Relaxed structures from a DFT study of randomly placed N vacancies in W2N (I41/amd); 6.2 per 100 lattice sites, or 19% of the N sites

They can include metastable forms, forms that only their symmetry keeps from distorting, and reference structures, such as a clean host or a free molecule. Many lattices were held, and may come from another functional. Learned potentials proposed many of the starting structures, and made any amorphous part.

A periodic cell (52 N and 128 W atoms), relaxed in PBEsol with the lattice free:
180
Lattice="-6.2899 -10.4922 -3.9682 10.4869 -6.3031 -3.9533 2.1111 -6.2975 11.8875" pbc="T T T"
W 2.097 -14.682 -6.104
N 4.211 -14.658 -5.968
W 4.208 -16.79 -5.811
W 4.205 -12.532 -5.841
W -2.107 -12.596 -4.178
W 2.124 -12.598 -4.156
W 6.275 -12.597 -4.078
N 2.067 -14.704 -3.965
N 6.271 -14.698 -3.952
W -4.182 -10.491 -4.014
N 2.083 -10.526 -3.952
W 4.185 -10.501 -3.984
W 6.289 -8.345 -4.025
N -2.087 -10.507 -3.896
N 6.29 -10.466 -3.891
W 2.104 -8.406 -3.947
N 10.437 -6.297 -3.945
W 4.177 -14.694 -3.831
W 0.01 -10.463 -3.793
W 8.397 -10.518 -3.813
W 0.003 -14.691 -3.733
W 4.21 -4.197 -2.155
N 2.097 -16.793 -2.069
W -4.194 -12.599 -2.122
N -2.093 -12.574 -2.053
W 4.184 -12.604 -2.083
W -4.18 -8.383 -2.119
W 0.099 -8.371 -2.094
W 4.121 -8.399 -2.054
W 8.393 -8.386 -2.083
W 4.198 -16.793 -1.952
N 6.3 -16.813 -2.026
W 0.01 -12.584 -1.957
N 2.101 -12.552 -2.045
N 6.319 -12.601 -1.958
W 8.447 -12.599 -2.039
N -2.027 -8.387 -1.984
W 6.281 -6.309 -2.012
N 2.096 -4.224 -2.015
W 2.101 -10.423 -1.852
N 6.233 -8.402 -1.903
W 2.077 -6.376 -1.881
N 6.295 -4.192 -1.888
W 2.084 -14.697 -1.83
W 6.263 -14.703 -1.836
W -2.083 -10.484 -1.793
W 6.287 -10.492 -1.799
W -2.126 -6.298 -1.791
W -4.194 -10.5 -0.173
W 8.384 -10.489 -0.157
W 4.159 -6.301 -0.199
W 8.401 -6.292 -0.217
W 0.026 -2.087 -0.17
W 4.187 -14.759 -0.081
W 0.002 -14.7 -0.062
W 0.007 -10.55 -0.088
W 4.189 -10.494 -0.102
N 0.018 -4.2 -0.069
W 4.171 -18.9 0.005
N -4.166 -12.595 0.005
N 4.141 -12.628 0.026
N -0.003 -8.43 0.014
W 2.092 -8.4 -0.009
N 8.398 -8.379 0.041
W 0 -6.301 0.039
N 4.221 -4.2 -0.014
W 2.098 -16.803 0.053
W 6.226 -16.803 0.081
W -2.038 -12.598 0.077
W 2.026 -12.613 0.075
W 6.286 -12.597 0.136
N 8.396 -12.579 0.074
W -2.093 -8.382 0.131
N 4.212 -8.375 0.069
W 10.487 -8.394 0.112
W 2.11 -4.223 0.119
W 6.308 -8.413 0.206
W 6.204 -18.899 1.846
W -2.076 -14.683 1.778
W 2.089 -14.742 1.774
W 6.279 -14.707 1.807
W -2.083 -10.522 1.839
W 2.088 -10.539 1.794
W 0.014 -16.799 1.934
W 0.002 -12.59 1.939
W 6.296 -10.509 1.881
W 2.025 -6.302 1.891
N 4.157 -6.308 1.928
N -0.008 -2.117 1.932
W 2.117 -18.862 1.964
W 4.217 -16.824 2.013
N 4.175 -14.729 2.019
N 8.378 -14.686 2.008
N 0.016 -10.455 2.017
N 4.173 -10.498 2.011
N 8.41 -10.497 1.97
W 10.508 -10.499 2.049
W 6.284 -6.288 2.032
W 0.014 -4.252 2.046
N 0.016 -14.696 2.053
W 4.217 -12.601 2.132
W 0.013 -8.312 2.102
W 4.216 -4.195 2.117
W -4.254 -12.599 2.151
W 8.401 -12.591 2.195
W 4.219 -8.393 2.177
W 8.456 -8.395 2.171
W 6.329 -20.99 3.807
W -2.103 -12.596 3.83
W 6.31 -12.588 3.837
W -2.077 -8.401 3.835
W 2.087 -4.2 3.774
W 4.205 -18.894 3.929
N 6.283 -18.9 3.949
W 2.132 -16.864 3.853
N -2.083 -14.687 3.897
N 2.089 -14.741 3.914
N 6.294 -14.69 3.919
W 10.493 -12.513 3.884
N -2.122 -10.499 3.937
N 2.097 -10.509 3.905
W 2.077 -8.388 3.854
W 6.316 -8.334 3.855
W 0.006 -6.292 3.933
W -2.082 -16.779 3.985
W 6.32 -16.801 3.996
W -4.213 -14.691 4.045
W 2.089 -12.608 3.991
N 6.357 -10.461 3.992
N 2.128 -6.28 4.001
W 4.275 -6.286 4.034
W 4.195 -14.701 4.125
W 8.393 -14.734 4.135
W 0.003 -10.498 4.134
W 4.217 -10.513 4.119
W 8.484 -10.498 4.101
W 0.016 -14.704 4.173
W 4.276 -16.802 5.83
W 4.124 -12.623 5.825
W 0.007 -8.405 5.83
W 4.212 -8.378 5.756
W 2.129 -18.875 5.869
W 0.001 -16.789 5.872
W 8.355 -16.809 5.879
N -2.13 -12.615 5.932
W 0.054 -12.601 5.876
N 6.274 -12.64 5.931
N 6.325 -8.413 5.939
N 2.123 -4.208 5.889
N 2.134 -16.767 5.983
W 6.299 -14.757 6.038
W -2.077 -14.733 6.019
W 2.123 -14.642 6.03
W 8.4 -12.622 6.006
N 10.538 -12.579 5.975
W 2.107 -10.548 6.019
W 10.5 -10.496 5.974
N 2.117 -8.403 5.95
W 10.495 -14.697 6.092
W -2.084 -10.494 6.057
W 6.366 -10.512 6.105
W 2.101 -6.292 6.129
W 0.023 -14.696 7.775
W 0.009 -10.49 7.792
W 4.223 -10.496 7.778
W 2.125 -12.592 7.877
N 4.263 -12.6 7.905
W 8.428 -10.498 7.875
N 0.017 -8.351 7.945
N 4.277 -8.383 7.853
W -2.085 -12.563 8.031
N 0.03 -12.597 7.992
W 6.369 -12.6 8.026
W 10.415 -12.605 8.05
W 6.398 -8.379 8.037
W 2.123 -8.384 8.053
W 2.125 -10.473 9.717
W 2.18 -6.292 9.807
N 0.001 -10.51 9.918
W 4.213 -8.353 9.964

A periodic cell (52 N and 128 W atoms), relaxed in PBEsol with the lattice free:
180
Lattice="-8.4049 -4.221 7.9169 -8.4118 4.222 -7.9239 -0.0024 -12.5678 -7.8681" pbc="T T T"
N -8.426 -6.328 -13.815
W -8.407 -8.451 -13.703
W -10.52 -8.364 -11.987
W -6.327 -8.366 -11.931
N -10.516 -10.464 -11.758
N -6.318 -10.452 -11.793
N -10.526 -6.25 -11.802
W -8.353 -2.032 -11.759
W -12.613 -10.484 -11.692
W -4.204 -10.482 -11.737
W -8.408 -6.267 -11.727
W -4.202 -8.368 -10.055
W -12.621 -8.356 -9.981
W -8.418 -8.356 -10.049
W -8.416 -4.143 -10.015
N -10.509 -8.369 -9.861
N -10.519 -4.174 -9.934
W -8.416 0.048 -9.916
N -6.314 -8.4 -9.806
N -6.308 -4.145 -9.846
W -6.305 -10.482 -9.666
W -10.509 -6.265 -9.688
W -6.329 -6.283 -9.739
W -10.518 -10.467 -9.647
W -8.407 -6.255 -8.083
W -4.199 -6.262 -8.073
W -12.635 -10.445 -8.004
N -4.22 -8.363 -7.951
W -12.622 -6.152 -8.027
W -8.415 -2.013 -8.019
W -14.72 -12.553 -7.891
W -4.207 -10.478 -7.86
N -12.607 -8.292 -7.858
N -8.403 -8.344 -7.937
N -8.446 -4.131 -7.898
W -6.324 0.012 -7.917
W -8.403 2.121 -7.945
N -8.418 4.198 -7.928
N -12.606 -12.554 -7.814
W -8.414 -10.46 -7.822
W -14.704 -8.389 -7.758
W -10.573 -4.169 -7.81
W -10.447 0.016 -7.817
W -10.498 -12.576 -7.698
W -6.317 -12.562 -7.689
W -2.109 -12.602 -7.718
W -10.515 -8.407 -7.735
W -6.31 -8.427 -7.686
W -2.107 -8.389 -7.73
W -6.317 -4.191 -7.75
W -10.519 -2.066 -6.082
W -6.318 -2.03 -6.12
W -6.403 2.094 -6.053
W -14.715 -10.453 -6.004
W -10.45 -10.473 -5.977
W -6.317 -10.485 -5.955
W -2.153 -10.483 -5.983
N -8.418 -6.303 -5.994
N -4.224 -6.322 -5.98
W -2.114 -6.25 -6.026
W -10.483 2.093 -6.013
N -12.581 -10.484 -5.897
W -14.709 -6.259 -5.866
N -12.613 -6.281 -5.95
W -10.517 -6.252 -5.858
W -6.311 -6.251 -5.859
W -12.632 -4.168 -5.933
N -12.629 -2.068 -5.864
N -8.418 -2.073 -5.909
N -4.221 -2.085 -5.942
W -8.4 0.02 -5.923
W -8.405 -12.572 -5.836
W -4.206 -12.527 -5.806
W -8.413 -8.409 -5.817
W -4.207 -8.438 -5.836
W -8.411 -4.188 -5.786
W -4.198 -4.184 -5.793
W -12.603 -12.581 -5.711
W -12.631 -8.362 -5.75
W -10.473 -12.574 -4.053
W -6.32 -12.561 -4.08
W -2.11 -8.377 -4.124
W -6.303 -8.312 -4.068
W -2.094 -4.187 -4.098
W -10.508 -0.002 -4.093
W -6.328 0.013 -4.072
W -8.411 -10.458 -3.977
W -4.204 -10.492 -3.988
W -14.72 -8.289 -4.023
W -10.514 -8.299 -4.026
W -10.521 -4.259 -4.043
W -6.307 -4.205 -3.982
N -10.529 -2.141 -3.953
N -6.316 -2.125 -3.998
W -8.421 2.082 -4.004
N -6.295 -14.655 -3.912
N -14.718 -10.407 -3.9
N -10.504 -10.419 -3.872
N -6.3 -10.418 -3.87
W -8.413 -6.268 -3.893
W -4.263 -6.294 -3.858
N -2.109 -6.285 -3.938
W -12.616 -6.245 -3.869
W -14.707 -4.209 -3.927
N -2.085 -2.09 -3.918
N -10.491 -14.667 -3.838
W -12.616 -10.473 -3.807
W -8.414 -2.121 -3.802
W -4.205 -2.101 -3.811
W -12.627 -2.079 -3.739
W -8.402 0.011 -2.18
W -8.397 -12.552 -2.106
W -12.616 -8.318 -2.125
W -8.403 -8.335 -2.144
W -12.66 -4.201 -2.053
W -8.349 -4.212 -2.102
W -4.276 -4.204 -2.079
W -12.657 0.016 -2.056
W -4.209 0.025 -2.145
N -6.308 -12.615 -1.96
N -6.314 -8.389 -1.969
W -10.5 -6.279 -1.999
W -6.292 -6.304 -1.961
N -2.12 -4.209 -1.993
N -10.513 0.02 -1.952
N -6.313 -0.044 -1.954
N -2.057 -0.009 -1.964
N -10.504 -12.613 -1.932
N -10.505 -8.393 -1.913
W -4.204 -8.369 -1.936
W -14.738 -6.275 -1.919
N -10.496 -4.19 -1.925
W -6.313 -2.181 -1.884
W -14.748 -2.087 -1.905
W -6.308 -14.757 -1.812
W -10.492 -10.491 -1.783
W -6.298 -10.495 -1.779
W -2.107 -6.294 -1.814
W -10.525 -2.096 -1.84
W -2.085 -2.111 -1.802
W -10.516 -14.708 -1.729
W -12.631 -6.274 -0.158
W -8.393 -6.295 -0.169
W -12.663 -2.09 -0.177
W -8.379 -14.679 -0.069
W -8.4 -10.479 -0.132
W -4.208 -6.347 -0.077
W -6.306 -4.231 -0.059
W -4.212 -2.126 -0.112
N -8.4 0.002 -0.073
N -8.402 -12.582 0.013
N -12.609 -8.37 0
N -8.372 -8.387 -0.021
N -8.415 -4.213 0.011
N -4.161 -4.24 0.019
W -8.426 -2.114 0.04
N -4.219 -0.025 -0.048
W -6.231 -8.404 0.125
N -12.647 -4.174 0.056
W -10.5 -8.403 0.196
W -10.508 -4.208 0.172
W -6.304 -6.324 1.786
W -10.493 -6.299 1.88
W -10.458 -2.114 1.909
W -6.393 -2.131 1.855
N -8.399 -10.502 1.975
N -8.378 -6.252 1.961
N -12.646 -2.105 1.951
N -4.236 -2.082 2
W -8.393 -12.595 2.132
W -8.388 -8.395 2.117
W -12.599 -4.202 2.149
W -4.194 -4.205 2.127
W -8.381 -4.111 2.108
W -10.504 -4.207 3.83
N -6.288 -6.343 3.908
W -8.394 -2.109 3.929
W -6.288 -4.205 4.003
W -8.386 -6.329 4.11
W -8.312 -4.198 5.818

A periodic cell (52 N and 128 W atoms), relaxed in PBEsol with the lattice free:
180
Lattice="-6.2925 -10.4923 -3.9554 12.5771 -4.1946 0.0065 -2.0947 -6.3049 11.8873" pbc="T T T"
W 0.006 -12.602 -2.09
W -4.275 -8.399 -2.079
W 0.007 -8.381 -2.076
N -2.103 -12.582 -2.016
W 4.194 -12.591 -1.968
W 2.12 -10.491 -1.997
N -2.155 -8.394 -2.005
N 2.1 -8.37 -1.972
N 6.3 -8.436 -1.985
N 2.133 -12.629 -1.95
W 6.277 -10.547 -1.868
W 4.194 -8.393 -1.949
W -2.1 -6.288 -1.871
W 6.269 -14.61 -1.842
W -2.099 -10.487 -1.846
W 0.001 -14.684 -0.157
W -4.192 -10.487 -0.174
W -0.026 -10.494 -0.22
W 8.373 -10.491 -0.154
W 0.004 -6.302 -0.159
W 0.05 -2.107 -0.178
W 4.152 -2.106 -0.168
W 4.163 -10.478 -0.057
W 4.193 -6.367 -0.067
W 4.188 -14.686 -0.037
N -4.21 -12.582 0.014
N 0.073 -12.574 0.032
W 6.274 -12.567 0.029
N -4.201 -8.397 0.028
N 0.085 -8.415 0.035
N 8.322 -8.383 -0.038
N -0.013 -4.207 0.046
W 2.109 -4.217 -0.019
N 8.387 -4.169 -0.006
N 12.566 -4.203 0.01
W -6.348 -12.581 0.079
W -2.08 -12.579 0.107
W 2.215 -12.565 0.144
W -2.064 -8.389 0.101
W 2.216 -8.422 0.137
W 6.206 -8.383 0.121
W 8.408 -6.295 0.063
N 4.21 -4.241 0.051
W -2.113 -4.169 0.153
W 6.308 -4.236 0.208
W 10.476 -4.205 0.19
W 2.112 -14.699 1.815
W 6.272 -14.665 1.811
W 6.295 -10.475 1.83
W 4.218 -12.574 1.919
N -4.201 -10.48 1.94
N 0.013 -10.491 1.883
N 8.397 -10.452 1.949
W -2.088 -6.283 1.871
N 0.023 -6.285 1.948
W 2.107 -6.306 1.85
W 6.351 -6.312 1.928
W 2.096 -2.109 1.855
N -0.022 -2.046 1.927
W 4.176 -16.789 1.956
W -2.1 -14.693 2.012
N 0.015 -14.678 1.957
W -2.097 -10.484 2.004
W 2.111 -10.483 2.024
N 4.218 -10.493 2.039
W 4.209 -8.39 1.981
W 10.482 -6.284 1.975
N 4.194 -14.678 2.077
W -4.147 -12.588 2.141
W -4.177 -8.394 2.135
W 8.389 -8.337 2.077
N 4.234 -6.29 2.055
W 4.193 -4.194 2.142
W 8.407 -4.248 2.106
W -0.02 -12.586 2.167
W 0.02 -8.404 2.151
W 0.007 -4.177 2.151
W 2.111 -16.768 3.814
W -6.304 -12.581 3.815
W 6.325 -12.583 3.794
W 2.118 -12.509 3.835
W 6.313 -8.4 3.843
W 2.109 -4.197 3.815
N -6.267 -14.693 3.904
N 6.274 -14.67 3.938
N 2.077 -14.63 3.935
W -2.104 -12.591 3.912
W -2.097 -8.464 3.874
W 2.132 -8.454 3.881
W 10.462 -8.323 3.868
W -0.007 -10.505 3.997
N 6.196 -10.496 3.965
N -2.121 -6.29 3.989
N 2.104 -6.327 3.991
N 6.306 -6.292 4.038
W 8.395 -6.296 4.002
W -4.146 -14.694 4.061
W -0.06 -14.699 4.071
W -4.138 -10.499 4.05
W 4.062 -10.499 4.129
W 8.373 -10.498 4.067
W -0.011 -6.297 4.059
W 4.173 -14.734 4.181
W 4.188 -6.278 4.161
W -0.014 -12.589 5.736
W 0.007 -8.452 5.699
W -0.018 -4.164 5.748
W -4.277 -16.795 5.849
W 4.198 -16.789 5.823
W -4.192 -12.606 5.782
W 8.386 -12.591 5.8
W 8.379 -8.4 5.81
N 2.091 -16.813 5.919
W -2.108 -14.708 5.923
N -6.281 -12.646 5.925
N 2.057 -12.604 5.943
N 6.284 -12.596 5.9
W -2.124 -10.497 5.888
W 2.093 -10.513 5.945
W 4.177 -8.404 5.851
N 2.075 -4.188 5.914
N -2.159 -16.804 5.982
W -0.007 -16.795 5.973
W -6.302 -14.776 6.026
N -2.096 -12.593 6.021
W 4.174 -12.602 5.996
N -2.069 -8.414 5.991
N 2.067 -8.395 6.003
N 6.276 -8.388 5.97
N 10.474 -8.407 5.975
W 2.036 -18.896 6.114
W 2.07 -14.7 6.07
W 6.261 -14.699 6.074
W 6.264 -10.496 6.102
W -2.114 -6.313 6.081
W 2.114 -6.295 6.107
W 6.257 -6.287 6.134
W 0.002 -14.783 7.822
W -4.221 -14.706 7.77
W 4.16 -14.613 7.815
W -4.197 -10.498 7.809
W 8.384 -10.502 7.825
N -0.009 -8.435 7.828
W 4.191 -6.239 7.844
W -0.005 -18.835 7.851
W -6.301 -16.79 7.886
N -4.143 -16.806 7.935
N 4.15 -16.762 7.922
N -4.166 -12.611 7.902
N 0.032 -12.641 7.876
N 8.371 -12.602 7.901
W 4.171 -10.556 7.861
N 8.387 -8.371 7.934
W -0.013 -6.301 7.948
W 4.159 -18.89 8.006
W 2.033 -16.804 8.041
W 6.221 -12.601 8.01
W 0.013 -10.53 7.988
N 4.17 -8.402 7.975
W -2.001 -16.79 8.062
W 6.279 -16.798 8.051
W -2.07 -12.584 8.13
W 2.17 -12.602 8.051
W -2.087 -8.39 8.118
W 2.085 -8.419 8.126
W 6.278 -8.416 8.091
W 10.478 -8.406 8.088
W 6.281 -14.711 9.745
W -2.02 -10.511 9.825
W 2.038 -10.518 9.832
W 6.279 -10.517 9.764
W -2.029 -6.296 9.792
W 4.191 -12.612 9.873
N -4.157 -10.49 9.934
W 0.004 -8.401 9.942
W 0.024 -12.561 10
W 8.378 -12.593 10.031
N 4.168 -10.529 9.986
N 8.408 -10.496 9.959
W 4.198 -8.41 10.065
